Relaxed point defects in Ho3ONSe2 (C2/m)

Each is one defect in a periodic cell, named by the atoms that it adds and removes. Nearby atoms may have rearranged, and its site needn't be the most stable one. Unless it was free, the lattice is the bulk crystal's, which may come from another functional.

One interstitial F atom (FHo24N8O8Se16, charge +1), relaxed in HSE06:
57
Lattice="-7.7005 5.7979 0.0339 -1.3624 3.8653 9.556 7.7005 9.6631 -0.0339" pbc="T T T"
Ho -1.789 1.93 0.523
Ho -1.783 5.781 0.539
Ho 5.915 7.728 0.477
Ho -1.76 9.684 0.543
O 0.315 1.941 1.349
O 0.322 5.769 1.311
O 0.338 9.666 1.301
Se 3.011 11.594 1.322
O 0.313 13.553 1.28
Se 3.042 7.734 1.402
Se -4.676 5.794 1.498
Se -4.666 9.66 1.488
N 5.875 9.66 1.728
N -1.823 3.855 1.783
N -1.735 7.733 1.785
N -1.775 11.607 1.801
Ho 0.356 7.72 2.441
Ho 0.324 11.605 2.431
Ho 0.252 3.867 2.473
Ho 0.248 15.455 2.45
Ho 4.182 9.72 3.042
Ho -3.52 3.807 3.089
Ho -3.384 7.719 3.055
Ho -3.469 11.616 3.104
F 4.168 11.59 4.346
Se 1.286 5.767 4.519
Se 1.261 9.653 4.467
Se 1.246 13.56 4.497
Se -6.195 7.737 4.62
Se 6.836 11.61 4.679
Se -2.842 5.738 5.063
Se -2.837 9.652 5.071
Se -2.834 13.603 5.062
Ho 1.979 7.746 6.439
Ho 1.885 11.575 6.422
Ho 2.057 15.376 6.532
Ho -5.634 9.744 6.591
Ho -1.7 3.9 7.112
Ho -1.798 7.73 7.101
Ho -1.84 11.593 7.106
Ho -1.719 15.431 7.102
N 0.255 11.578 7.738
N 0.291 7.735 7.757
N -7.356 9.693 7.844
N 0.335 15.435 7.779
Se 3.203 9.701 8.034
Se 3.229 13.436 8.042
Se -4.507 7.724 8.152
O -1.828 9.654 8.244
Se -4.513 11.656 8.196
O -1.8 13.534 8.242
O -1.787 17.392 8.166
O -1.792 5.794 8.256
Ho 0.284 9.65 9.009
Ho 0.3 13.507 9.021
Ho 0.313 17.395 9.021
Ho 0.305 5.828 9.06

One interstitial F atom (FHo24N8O8Se16, atomic moments summing to 0.7 μB), relaxed in HSE06:
57
Lattice="-7.7005 5.7979 0.0339 -1.3624 3.8653 9.556 7.7005 9.6631 -0.0339" pbc="T T T"
Ho -1.77 1.928 0.515
Ho 5.931 7.747 0.496
Ho -1.742 9.676 0.532
Ho -1.765 5.773 0.552
O 0.335 1.936 1.331
O 0.345 5.757 1.314
O 0.358 9.673 1.286
Se 3.039 11.594 1.331
O 0.33 13.564 1.301
Se 3.068 7.77 1.424
Se -4.644 5.754 1.525
Se -4.641 9.663 1.473
N 5.891 9.675 1.744
N -1.796 3.842 1.792
N -1.721 7.732 1.776
N -1.758 11.609 1.797
Ho 0.368 7.719 2.426
Ho 0.338 11.608 2.43
Ho 0.279 3.835 2.493
Ho 0.264 15.484 2.487
Ho -3.457 3.768 3.148
Ho -3.389 7.713 3.084
Ho 4.226 9.765 3.106
Ho -3.459 11.624 3.095
F 3.7 11.601 4.433
Se 1.307 5.775 4.505
Se -6.072 7.734 4.502
Se 1.156 9.614 4.493
Se 1.095 13.577 4.542
Se 6.496 11.6 4.731
Se -2.795 5.741 5.069
Se -2.784 9.677 5.066
Se -2.884 13.592 5.081
Ho 1.994 7.734 6.439
Ho 1.917 11.581 6.367
Ho -5.638 9.692 6.525
Ho 2.035 15.426 6.472
Ho -1.692 3.862 7.091
Ho -1.779 7.726 7.103
Ho -1.809 11.594 7.103
Ho -1.706 15.471 7.082
N 0.286 11.578 7.728
N 0.308 7.727 7.765
N -7.341 9.673 7.821
N 0.345 15.461 7.774
Se 3.213 9.708 8.025
Se 3.231 13.461 8.004
Se -4.487 7.723 8.144
O -1.773 5.788 8.246
O -1.806 9.653 8.249
Se -4.501 11.621 8.168
O -1.782 13.535 8.229
O -1.779 17.394 8.211
Ho 0.323 5.808 9.042
Ho 0.306 9.655 9.007
Ho 0.321 13.516 8.996
Ho 0.331 17.401 9.032

One interstitial F atom (FHo24N8O8Se16, charge -1), loosely relaxed in HSE06:
57
Lattice="-7.7005 5.7979 0.0339 -1.3624 3.8653 9.556 7.7005 9.6631 -0.0339" pbc="T T T"
Ho -1.723 1.937 0.534
Ho -1.697 9.677 0.54
Ho -1.701 13.498 0.5
Ho -1.718 5.804 0.578
O 0.385 1.95 1.331
O 0.406 5.806 1.315
O 0.412 9.67 1.284
O 0.404 13.497 1.299
Se -4.593 9.662 1.436
Se -4.619 5.811 1.475
Se 3.145 7.771 1.465
Se 3.145 11.533 1.46
N 6.011 9.643 1.608
N -1.712 3.878 1.834
N -1.69 7.748 1.818
N -1.701 11.586 1.827
Ho 0.416 7.743 2.445
Ho 0.414 11.589 2.447
Ho 0.39 3.865 2.455
Ho 0.309 15.451 2.53
Ho -3.448 3.867 3.102
Ho -3.398 7.75 3.122
Ho -3.427 11.579 3.09
Ho 4.579 9.657 3.189
F -1.04 15.458 4.316
Se 1.288 5.784 4.504
Se -6.185 7.785 4.506
Se 1.308 9.648 4.519
Se 1.438 13.48 4.464
Se -2.728 5.815 5.077
Se -2.732 9.664 5.094
Se 4.75 11.721 5.136
Se -2.987 13.39 5.173
Ho 2.014 7.707 6.449
Ho 2.032 11.596 6.444
Ho 2.074 15.446 6.408
Ho -5.651 9.685 6.499
Ho -1.689 15.455 6.945
Ho -1.77 3.863 7.119
Ho -1.762 7.735 7.123
Ho -1.777 11.591 7.136
N 0.369 15.463 7.697
N 0.324 7.724 7.78
N -7.363 9.655 7.786
N 0.326 11.592 7.767
Se -4.474 7.731 8.149
Se 3.247 9.651 8.076
Se 3.216 13.537 8.104
Se -4.482 11.592 8.189
O -1.75 13.56 8.215
O -1.744 17.355 8.203
O -1.768 5.794 8.255
O -1.772 9.656 8.274
Ho 0.334 5.788 9.031
Ho 0.355 9.666 9.019
Ho 0.36 13.542 8.982
Ho 0.345 17.377 8.998

One interstitial Mg atom (Ho24MgN8O8Se16), loosely relaxed in r2SCAN:
57
Lattice="-7.7005 5.7979 0.0339 -1.3624 3.8653 9.556 7.7005 9.6631 -0.0339" pbc="T T T"
Ho -1.697 5.787 0.521
Ho -1.681 1.924 0.609
Ho -1.726 9.649 0.558
Ho -1.7 13.558 0.64
O 0.453 1.931 1.248
O 0.412 5.807 1.284
O 0.401 9.647 1.338
O 0.429 13.545 1.295
Se -4.471 5.791 1.366
Se 3.096 7.696 1.393
Se -4.57 9.661 1.432
Se 3.126 11.632 1.378
N -1.666 3.839 1.795
N -1.703 7.718 1.807
N -1.697 11.626 1.823
N 6.056 9.681 2.184
Ho 0.667 15.475 2.325
Ho 0.453 3.881 2.422
Ho 0.416 11.589 2.432
Ho 0.38 7.711 2.463
Ho 3.991 9.676 3.04
Ho -3.372 3.871 3.125
Ho -3.403 7.726 3.118
Ho -3.413 11.586 3.127
Se -6.259 7.788 4.413
Se 1.466 13.447 4.392
Se 1.368 5.799 4.468
Se 1.314 9.671 4.492
Mg -1.119 15.457 4.455
Se -2.689 9.666 5.048
Se -2.725 5.794 5.054
Se 4.851 11.563 5.064
Se -2.868 13.551 5.094
Ho 2.053 7.741 6.427
Ho 1.783 15.442 6.393
Ho -5.622 9.652 6.45
Ho 2.086 11.597 6.464
Ho -1.776 3.882 7.103
Ho -1.787 7.712 7.087
Ho -1.75 11.581 7.086
Ho -1.802 15.466 7.31
N 0.327 7.722 7.704
N -7.353 9.675 7.719
N 0.344 11.58 7.719
N 0.289 15.451 7.926
Se -4.495 7.682 8.077
Se -4.465 11.594 8.109
Se 3.21 13.565 8.13
O -1.77 9.651 8.225
Se 3.182 9.662 8.16
O -1.772 5.791 8.256
O -1.771 13.445 8.291
O -1.784 17.477 8.311
Ho 0.379 5.81 8.944
Ho 0.354 9.653 8.975
Ho 0.35 13.485 9.048
Ho 0.373 17.422 9.007

One interstitial Mg atom (Ho24MgN8O8Se16, charge -2), loosely relaxed in r2SCAN:
57
Lattice="-7.7005 5.7979 0.0339 -1.3624 3.8653 9.556 7.7005 9.6631 -0.0339" pbc="T T T"
Ho -1.749 1.991 0.445
Ho -1.738 5.807 0.545
Ho -1.746 13.484 0.485
Ho -1.74 9.644 0.582
O 0.375 2.053 1.215
O 0.386 5.812 1.302
O 0.37 13.452 1.287
Se -4.557 5.811 1.403
Se 3.094 7.716 1.446
O 0.384 9.638 1.366
Se 3.118 11.593 1.446
Se -4.61 9.672 1.455
N 5.993 9.683 1.514
N -1.735 3.893 1.809
N -1.726 7.722 1.842
N -1.73 11.58 1.852
Ho 0.393 15.49 2.166
Ho 0.363 3.878 2.448
Ho 0.371 7.718 2.484
Ho 0.378 11.591 2.463
Ho 4.419 9.679 2.991
Ho -3.447 3.86 3.122
Ho -3.46 7.716 3.124
Ho -3.432 11.605 3.14
Se 1.414 13.522 4.445
Se 1.318 5.805 4.496
Se -6.269 7.729 4.461
Se 1.367 9.648 4.492
Mg -0.702 15.453 4.772
Se -2.688 9.664 5.048
Se -2.731 5.8 5.052
Se 4.914 11.596 5.065
Se -2.797 13.521 5.126
Ho 2.084 7.739 6.428
Ho -5.647 9.66 6.441
Ho 2.069 11.597 6.427
Ho 1.889 15.437 6.521
Ho -1.757 3.866 7.086
Ho -1.751 7.738 7.062
Ho -1.741 11.579 7.103
Ho -1.774 15.43 7.39
N 0.347 7.735 7.703
N -7.349 9.674 7.729
N 0.357 11.563 7.738
N 0.325 15.438 8.005
Se -4.478 7.737 8.097
Se 3.178 9.646 8.145
Se -4.467 11.587 8.126
Se 3.2 13.529 8.065
O -1.762 5.818 8.183
O -1.767 9.643 8.246
O -1.752 13.405 8.334
O -1.753 17.468 8.266
Ho 0.361 5.812 8.965
Ho 0.357 9.65 9.003
Ho 0.371 13.464 9.105
Ho 0.363 17.436 9.068

One interstitial Mg atom (Ho24MgN8O8Se16, charge -1, atomic moments summing to 0.6 μB), loosely relaxed in r2SCAN:
57
Lattice="-7.7005 5.7979 0.0339 -1.3624 3.8653 9.556 7.7005 9.6631 -0.0339" pbc="T T T"
Ho -1.74 1.977 0.478
Ho -1.726 5.8 0.534
Ho -1.742 13.506 0.518
Ho -1.738 9.645 0.583
O 0.393 2.022 1.214
O 0.393 5.808 1.292
O 0.382 13.486 1.286
Se -4.548 5.801 1.397
Se 3.088 7.699 1.426
O 0.386 9.636 1.361
Se -4.604 9.673 1.448
Se 3.114 11.613 1.418
N 5.987 9.686 1.638
N -1.719 3.883 1.803
N -1.723 7.715 1.837
N -1.721 11.593 1.843
Ho 0.435 15.493 2.206
Ho 0.384 3.877 2.435
Ho 0.391 11.594 2.443
Ho 0.376 7.71 2.479
Ho 4.289 9.678 2.978
Ho -3.423 3.85 3.118
Ho -3.449 7.723 3.118
Ho -3.421 11.604 3.134
Se 1.402 13.519 4.437
Se 1.317 5.791 4.493
Se -6.302 7.737 4.458
Se 1.377 9.657 4.48
Mg -0.711 15.444 4.819
Se 4.943 11.547 5.036
Se -2.758 5.794 5.059
Se -2.7 9.666 5.05
Se -2.779 13.566 5.094
Ho 2.075 7.738 6.427
Ho -5.636 9.653 6.447
Ho 2.082 11.599 6.432
Ho 1.89 15.441 6.521
Ho -1.756 3.872 7.077
Ho -1.766 7.732 7.067
Ho -1.742 11.58 7.091
Ho -1.793 15.438 7.42
N 0.339 7.734 7.702
N -7.347 9.675 7.725
N 0.356 11.57 7.717
N 0.32 15.439 8
Se -4.479 7.735 8.108
Se -4.467 11.588 8.122
Se 3.212 13.53 8.084
O -1.764 5.806 8.195
O -1.77 9.649 8.234
Se 3.165 9.653 8.154
O -1.759 13.402 8.33
O -1.759 17.485 8.278
Ho 0.368 5.816 8.951
Ho 0.353 9.658 8.99
Ho 0.365 13.461 9.093
Ho 0.367 17.432 9.05

One interstitial Mg atom (Ho24MgN8O8Se16, charge +1, atomic moments summing to 0.6 μB), loosely relaxed in r2SCAN:
57
Lattice="-7.7005 5.7979 0.0339 -1.3624 3.8653 9.556 7.7005 9.6631 -0.0339" pbc="T T T"
Ho -1.728 1.923 0.455
Ho -1.716 5.778 0.512
Ho -1.724 9.648 0.5
Ho -1.741 13.492 0.503
O 0.383 5.788 1.246
O 0.36 13.515 1.236
O 0.429 1.918 1.261
O 0.384 9.64 1.282
Se -4.534 5.795 1.366
Se 3.103 7.696 1.365
Se -4.538 9.638 1.386
Se 3.067 11.587 1.391
N -1.7 7.692 1.785
N -1.721 11.598 1.775
N -1.66 3.645 2.103
N 6.025 9.864 2.067
Ho 0.541 15.352 2.349
Ho 0.566 3.948 2.371
Ho 0.394 7.73 2.44
Ho 0.375 11.56 2.431
Ho -3.586 3.917 3.129
Ho -3.383 7.71 3.078
Ho 4.095 9.589 3.087
Ho -3.415 11.581 3.106
Mg 6.42 11.581 3.317
Se 1.362 5.769 4.439
Se 1.299 13.515 4.438
Se -6.637 7.709 4.516
Se 1.28 9.66 4.477
Se -2.77 9.626 5.044
Se -2.807 5.792 5.071
Se 4.717 11.579 5.108
Se -2.768 13.531 5.06
Ho 2.059 7.7 6.41
Ho 1.993 11.617 6.441
Ho 2.063 15.438 6.44
Ho -5.646 9.618 6.459
Ho -1.766 3.86 7.093
Ho -1.769 7.724 7.06
Ho -1.798 11.579 7.07
Ho -1.765 15.412 7.083
N 0.336 7.717 7.698
N -7.365 9.633 7.744
N 0.301 11.586 7.727
N 0.335 15.433 7.712
Se 3.225 9.66 8.081
Se -4.466 11.565 8.134
Se 3.248 13.508 8.144
O -1.758 5.782 8.208
Se -4.449 7.715 8.176
O -1.783 9.645 8.225
O -1.775 13.513 8.224
O -1.782 17.357 8.213
Ho 0.351 9.652 8.943
Ho 0.347 17.354 8.949
Ho 0.362 5.785 8.952
Ho 0.344 13.517 8.986

One interstitial Mg atom (Ho48MgN16O16Se32, charge +2), relaxed in r2SCAN:
113
Lattice="1.3624 7.7305 -9.556 1.3624 -7.7305 -9.556 -15.4011 0 0.0678" pbc="T T T"
Ho -6.698 0.001 -18.54
O -4.578 0.001 -17.77
Se -9.584 0.004 -17.648
N 1.016 0.014 -17.309
Ho -4.591 -1.933 -16.621
Ho -12.276 -0.03 -16.594
Ho -4.594 1.921 -16.624
Ho -8.394 -1.933 -15.98
Ho -0.689 -0.019 -15.984
Ho -8.379 1.92 -15.971
Se -11.322 -1.934 -14.57
Se -3.583 -0.005 -14.587
Se -11.294 1.93 -14.587
Se -7.692 -3.863 -14.022
Se 0.023 -1.932 -14.036
Se -7.692 -0.002 -14.022
Se -0.029 1.932 -14.019
Se -7.758 3.878 -14.018
Ho -10.608 -3.863 -12.62
Ho -2.905 -1.933 -12.63
Ho -10.608 -0.004 -12.62
Ho -2.917 1.923 -12.623
Ho -10.629 3.85 -12.605
Ho 0.975 -3.869 -12.017
Ho -6.717 -1.933 -12.001
Ho 0.975 0.004 -12.017
Ho -6.725 1.932 -11.993
Ho 0.955 3.841 -11.987
N -4.624 -5.797 -11.335
N -12.323 -3.876 -11.322
N -4.613 -1.933 -11.346
N -12.322 0.01 -11.323
N -4.624 1.931 -11.335
N -12.337 3.856 -11.319
N -4.667 5.798 -11.315
Se -9.441 -5.8 -10.958
Se -9.43 -1.933 -10.967
Se -9.441 1.933 -10.96
Se -1.751 3.863 -10.952
Se -9.471 5.797 -10.964
Se -1.712 -3.865 -10.915
O 0.98 -1.933 -10.87
Se -1.713 -0.002 -10.914
O 0.958 5.797 -10.878
O 0.949 -5.803 -10.84
O -6.727 -3.865 -10.847
O -6.728 -0.001 -10.848
O 0.949 1.937 -10.84
O -6.751 3.859 -10.839
Ho -12.302 -5.808 -10.068
Ho -4.623 -3.863 -10.079
Ho -12.299 -1.934 -10.065
Ho -4.623 -0.004 -10.079
Ho -12.302 1.941 -10.068
Ho -4.642 3.864 -10.068
Ho -12.325 5.797 -10.051
Ho -0.34 -1.932 -9.054
Ho -0.361 -5.816 -8.988
Ho -8.029 -3.874 -8.998
Ho -8.029 0.009 -8.998
Ho -0.36 1.95 -8.986
Ho -8.061 3.865 -8.984
Ho -0.369 5.798 -9.024
O -13.654 -5.806 -8.21
O -5.924 -3.879 -8.219
O -13.596 -1.933 -8.19
O -5.924 0.013 -8.219
O -13.653 1.94 -8.21
O -5.941 3.865 -8.214
O -13.651 5.797 -8.195
Se -3.215 -5.816 -8.117
Se -10.863 -3.858 -8.128
Se -3.236 -1.933 -8.105
Se -10.863 -0.006 -8.127
Se -3.217 1.951 -8.117
Se -10.946 3.861 -8.091
Se -3.233 5.798 -8.1
N -0.347 3.85 -7.753
N -8.045 -5.8 -7.719
N -8.02 -1.933 -7.733
N -8.045 1.934 -7.718
N -8.053 5.798 -7.724
N -0.291 -3.656 -7.434
N -0.291 -0.207 -7.436
Ho -13.457 -3.974 -7.106
Ho -5.929 -1.933 -7.083
Ho -13.456 0.109 -7.106
Ho -5.957 1.944 -7.068
Ho -13.638 3.894 -7.038
Ho -2.225 -3.931 -6.402
Ho -9.695 -1.933 -6.449
Ho -2.225 0.067 -6.403
Ho -9.741 1.946 -6.414
Ho -2.051 3.885 -6.429
Mg 0.103 -1.933 -6.196
Se -5.023 -3.87 -5.014
Se -12.935 -1.933 -5.004
Se -5.02 0.003 -5.016
Se -12.656 1.934 -5.03
Se -4.947 3.869 -5.031
Se -9.118 -0.013 -4.462
Se -1.392 1.934 -4.463
Se -1.597 -1.932 -4.392
Ho -4.28 1.939 -3.068
Ho -4.35 -1.933 -3.047
Ho -11.992 0.015 -3.048
Ho -8.126 -1.933 -2.421
Ho -0.408 0.023 -2.43
Ho -8.088 1.934 -2.437
N -13.699 0.009 -1.763
Se -3.113 0.001 -1.394
O -8.113 0.006 -1.283
Ho -6.004 0 -0.512

One interstitial Mg atom (Ho24MgN8O8Se16, charge +2), loosely relaxed in HSE06:
57
Lattice="-7.7005 5.7979 0.0339 -1.3624 3.8653 9.556 7.7005 9.6631 -0.0339" pbc="T T T"
Ho -1.716 1.921 0.496
Ho -1.705 5.788 0.534
Ho -1.723 9.65 0.512
Ho -1.734 13.483 0.53
O 0.37 13.515 1.243
O 0.438 1.916 1.278
O 0.392 5.79 1.251
O 0.385 9.643 1.286
Se -4.531 5.789 1.368
Se 3.108 7.693 1.364
Se -4.536 9.643 1.381
Se 3.079 11.589 1.388
N -1.697 7.692 1.772
N -1.715 11.598 1.77
N -1.65 3.654 2.087
N 6.031 9.859 2.057
Ho 0.551 15.347 2.345
Ho 0.585 3.954 2.361
Ho 0.397 7.731 2.423
Ho 0.382 11.558 2.417
Ho -3.576 3.91 3.12
Ho -3.374 7.727 3.064
Ho 4.1 9.583 3.082
Ho -3.41 11.577 3.092
Mg 6.443 11.583 3.318
Se 1.398 5.776 4.443
Se 1.357 13.52 4.449
Se -6.582 7.708 4.497
Se 1.313 9.651 4.473
Se -2.789 9.636 5.046
Se -2.839 5.793 5.069
Se 4.732 11.587 5.095
Se -2.788 13.509 5.06
Ho 2.052 7.714 6.424
Ho 1.984 11.579 6.442
Ho -5.661 9.658 6.473
Ho 2.041 15.421 6.451
Ho -1.776 3.867 7.101
Ho -1.771 7.724 7.064
Ho -1.805 11.578 7.085
Ho -1.787 15.41 7.097
N 0.329 7.717 7.697
N -7.374 9.642 7.742
N 0.297 11.583 7.719
N 0.323 15.427 7.706
Se -4.476 7.711 8.141
Se 3.207 9.666 8.084
Se -4.484 11.567 8.121
Se 3.223 13.503 8.133
O -1.774 5.781 8.225
O -1.796 9.637 8.233
O -1.789 13.51 8.23
O -1.795 17.366 8.221
Ho 0.339 9.653 8.935
Ho 0.332 17.352 8.938
Ho 0.35 5.794 8.951
Ho 0.325 13.509 8.981

One interstitial Mg atom (Ho24MgN8O8Se16, charge +1, atomic moments summing to 0.6 μB), relaxed in HSE06:
57
Lattice="-7.7005 5.7979 0.0339 -1.3624 3.8653 9.556 7.7005 9.6631 -0.0339" pbc="T T T"
Ho -1.718 1.925 0.461
Ho -1.706 5.786 0.509
Ho -1.716 9.647 0.507
Ho -1.734 13.485 0.506
O 0.387 5.782 1.244
O 0.36 13.522 1.236
O 0.436 1.919 1.252
O 0.387 9.644 1.282
Se -4.525 5.796 1.368
Se 3.112 7.691 1.362
Se -4.529 9.639 1.383
Se 3.074 11.588 1.385
N -1.694 7.693 1.783
N -1.712 11.596 1.772
N -1.655 3.64 2.113
N 6.026 9.873 2.073
Ho 0.535 15.358 2.348
Ho 0.566 3.941 2.367
Ho 0.399 7.728 2.425
Ho 0.382 11.564 2.425
Ho -3.579 3.91 3.125
Ho -3.371 7.722 3.069
Ho 4.1 9.589 3.083
Ho -3.408 11.578 3.09
Mg 6.412 11.584 3.313
Se 1.385 5.772 4.438
Se 1.318 13.531 4.44
Se -6.644 7.702 4.519
Se 1.286 9.649 4.472
Se -2.834 5.797 5.073
Se -2.79 9.639 5.051
Se 4.702 11.58 5.108
Se -2.79 13.507 5.062
Ho 2.055 7.706 6.417
Ho 1.988 11.612 6.439
Ho 2.056 15.445 6.45
Ho -5.658 9.609 6.468
Ho -1.766 3.856 7.096
Ho -1.771 7.723 7.069
Ho -1.794 11.583 7.083
Ho -1.766 15.412 7.085
N 0.331 7.72 7.698
N 0.302 11.588 7.727
N 0.328 15.429 7.718
N -7.372 9.631 7.755
Se 3.22 9.662 8.086
Se -4.469 11.565 8.131
Se 3.243 13.506 8.145
O -1.76 5.777 8.205
Se -4.448 7.715 8.185
O -1.783 9.648 8.223
O -1.778 13.516 8.225
O -1.786 17.351 8.213
Ho 0.356 5.788 8.945
Ho 0.346 9.653 8.935
Ho 0.339 17.35 8.944
Ho 0.337 13.516 8.981

One interstitial Mg atom (Ho24MgN8O8Se16), relaxed in HSE06:
57
Lattice="-7.7005 5.7979 0.0339 -1.3624 3.8653 9.556 7.7005 9.6631 -0.0339" pbc="T T T"
Ho -1.692 5.786 0.531
Ho -1.678 1.92 0.623
Ho -1.716 9.647 0.567
Ho -1.694 13.562 0.657
O 0.454 1.926 1.254
O 0.417 5.805 1.282
O 0.407 9.651 1.336
O 0.431 13.549 1.304
Se -4.463 5.787 1.363
Se 3.099 7.688 1.38
Se -4.562 9.662 1.42
Se 3.131 11.641 1.362
N -1.659 3.839 1.793
N -1.693 7.719 1.8
N -1.69 11.625 1.824
N 6.055 9.677 2.178
Ho 0.666 15.477 2.339
Ho 0.456 3.879 2.414
Ho 0.421 11.59 2.427
Ho 0.385 7.709 2.452
Ho 3.995 9.68 3.013
Ho -3.364 3.868 3.123
Ho -3.387 7.724 3.117
Ho -3.409 11.585 3.119
Se -6.181 7.808 4.399
Se 1.539 13.44 4.389
Se 1.39 5.793 4.455
Se 1.319 9.667 4.49
Mg -1.117 15.445 4.463
Se -2.684 5.789 5.042
Se -2.679 9.672 5.049
Se 4.832 11.553 5.068
Se -2.902 13.557 5.096
Ho 2.035 7.734 6.43
Ho 1.744 15.451 6.372
Ho -5.631 9.657 6.464
Ho 2.079 11.592 6.472
Ho -1.785 3.882 7.117
Ho -1.795 7.71 7.099
Ho -1.759 11.584 7.101
Ho -1.81 15.47 7.313
N 0.316 7.722 7.709
N -7.363 9.672 7.727
N 0.335 11.583 7.721
N 0.272 15.454 7.927
Se -4.513 7.669 8.078
Se -4.478 11.596 8.122
Se 3.192 13.582 8.116
O -1.78 9.651 8.229
Se 3.172 9.658 8.167
O -1.781 5.789 8.263
O -1.779 13.451 8.292
O -1.798 17.475 8.32
Ho 0.364 5.808 8.941
Ho 0.341 9.654 8.965
Ho 0.341 13.494 9.04
Ho 0.358 17.419 9.005

One interstitial Mg atom (Ho24MgN8O8Se16, charge -1, atomic moments summing to 0.6 μB), loosely relaxed in HSE06:
57
Lattice="-7.7005 5.7979 0.0339 -1.3624 3.8653 9.556 7.7005 9.6631 -0.0339" pbc="T T T"
Ho -1.735 1.974 0.486
Ho -1.72 5.803 0.545
Ho -1.733 13.511 0.527
Ho -1.728 9.638 0.593
O 0.395 2.02 1.216
O 0.398 5.812 1.29
O 0.388 13.487 1.291
Se -4.549 5.806 1.398
Se 3.094 7.709 1.423
O 0.392 9.635 1.36
Se -4.597 9.668 1.441
Se 3.123 11.608 1.423
N 5.998 9.687 1.63
N -1.716 3.886 1.797
N -1.719 7.715 1.838
N -1.717 11.589 1.835
Ho 0.435 15.492 2.211
Ho 0.383 3.877 2.422
Ho 0.39 11.593 2.437
Ho 0.375 7.711 2.475
Ho 4.316 9.683 2.982
Ho -3.412 3.864 3.113
Ho -3.438 7.724 3.117
Ho -3.415 11.595 3.121
Se -6.27 7.752 4.444
Se 1.438 13.504 4.434
Se 1.343 5.791 4.483
Se 1.396 9.658 4.475
Mg -0.727 15.439 4.816
Se 4.909 11.573 5.041
Se -2.765 5.801 5.059
Se -2.715 9.664 5.053
Se -2.814 13.537 5.095
Ho 2.063 7.733 6.424
Ho 2.063 11.591 6.437
Ho -5.648 9.66 6.453
Ho 1.861 15.437 6.521
Ho -1.754 3.872 7.09
Ho -1.766 7.731 7.071
Ho -1.742 11.582 7.106
Ho -1.781 15.441 7.414
N 0.335 7.733 7.698
N -7.35 9.678 7.733
N 0.351 11.565 7.725
N 0.312 15.44 8.019
Se -4.488 7.723 8.103
Se 3.169 9.65 8.149
Se -4.473 11.592 8.125
Se 3.201 13.534 8.077
O -1.771 5.808 8.198
O -1.776 9.646 8.236
O -1.76 13.405 8.332
O -1.763 17.484 8.282
Ho 0.355 5.819 8.943
Ho 0.344 9.65 8.979
Ho 0.361 13.464 9.088
Ho 0.36 17.432 9.051

One interstitial Mg atom (Ho24MgN8O8Se16, charge -2), loosely relaxed in HSE06:
57
Lattice="-7.7005 5.7979 0.0339 -1.3624 3.8653 9.556 7.7005 9.6631 -0.0339" pbc="T T T"
Ho -1.745 1.99 0.451
Ho -1.736 13.482 0.488
Ho -1.729 5.808 0.559
Ho -1.728 9.644 0.597
O 0.379 2.057 1.208
O 0.394 5.814 1.301
O 0.376 13.451 1.285
Se -4.559 5.813 1.404
Se 3.102 7.718 1.442
O 0.392 9.635 1.365
Se -4.605 9.671 1.447
Se 3.13 11.593 1.444
N 6.003 9.682 1.49
N -1.731 3.895 1.806
N -1.721 7.723 1.843
N -1.726 11.579 1.852
Ho 0.386 15.491 2.156
Ho 0.362 3.875 2.435
Ho 0.373 7.716 2.48
Ho 0.381 11.591 2.451
Ho 4.444 9.681 2.977
Ho -3.438 3.87 3.116
Ho -3.45 7.718 3.123
Ho -3.425 11.598 3.133
Se 1.438 13.511 4.448
Se 1.334 5.798 4.486
Se -6.254 7.745 4.455
Se 1.369 9.647 4.491
Mg -0.698 15.452 4.775
Se -2.734 5.807 5.054
Se -2.703 9.662 5.057
Se 4.886 11.605 5.061
Se -2.826 13.51 5.126
Ho 2.07 7.733 6.426
Ho -5.654 9.663 6.45
Ho 2.06 11.592 6.433
Ho 1.868 15.433 6.534
Ho -1.758 3.866 7.097
Ho -1.753 7.74 7.067
Ho -1.741 11.582 7.116
Ho -1.765 15.429 7.397
N 0.34 7.735 7.706
N -7.353 9.676 7.731
N 0.352 11.561 7.741
N 0.318 15.439 8.028
Se -4.485 7.735 8.103
Se 3.177 9.643 8.143
Se -4.473 11.586 8.137
Se 3.193 13.532 8.068
O -1.769 5.822 8.184
O -1.775 9.642 8.249
O -1.756 13.401 8.341
O -1.757 17.469 8.266
Ho 0.351 5.813 8.952
Ho 0.348 9.65 8.991
Ho 0.368 13.466 9.099
Ho 0.356 17.437 9.063

One interstitial P atom (Ho24N8O8PSe16, charge -3), relaxed in r2SCAN:
57
Lattice="-7.7005 5.7979 0.0339 -1.3624 3.8653 9.556 7.7005 9.6631 -0.0339" pbc="T T T"
Ho -1.74 1.938 0.511
Ho -1.73 5.798 0.547
Ho -1.72 13.524 0.525
Ho -1.708 9.662 0.559
O 0.407 1.984 1.268
O 0.416 5.82 1.285
O 0.409 9.655 1.319
O 0.412 13.456 1.288
Se -4.565 5.809 1.435
Se -4.583 9.663 1.4
Se 3.143 7.777 1.48
Se 3.19 11.501 1.474
N 6.052 9.665 1.588
N -1.69 3.881 1.787
N -1.682 7.735 1.798
N -1.71 11.586 1.848
Ho 0.404 3.869 2.416
Ho 0.427 11.59 2.446
Ho 0.409 15.447 2.436
Ho 0.418 7.734 2.455
Ho -3.414 3.841 3.118
Ho -3.383 7.736 3.135
Ho -3.458 11.57 3.086
Ho 4.696 9.64 3.279
Se 1.706 13.33 4.31
Se -6.014 7.928 4.391
Se 1.202 5.779 4.496
Se 1.308 9.646 4.512
P -0.694 15.248 4.775
Se -2.704 5.829 5.046
Se -2.614 9.683 5.048
Se 4.783 11.772 5.18
Se -3.183 13.299 5.205
Ho 1.625 15.443 6.233
Ho 1.965 7.726 6.416
Ho 2.089 11.615 6.432
Ho -5.636 9.685 6.491
Ho -1.802 3.881 7.113
Ho -1.813 7.74 7.1
Ho -1.773 11.612 7.112
Ho -1.786 15.461 7.113
N -7.371 9.678 7.744
N 0.335 11.597 7.726
N 0.281 7.74 7.771
N 0.272 15.479 7.927
Se 3.141 13.623 8.038
Se -4.528 7.686 8.068
Se 3.189 9.647 8.119
O -1.789 5.817 8.23
Se -4.504 11.602 8.179
O -1.797 9.675 8.252
O -1.784 13.477 8.285
O -1.792 17.471 8.271
Ho 0.326 5.804 8.996
Ho 0.347 9.686 8.991
Ho 0.366 13.534 9.033
Ho 0.342 17.407 9.032
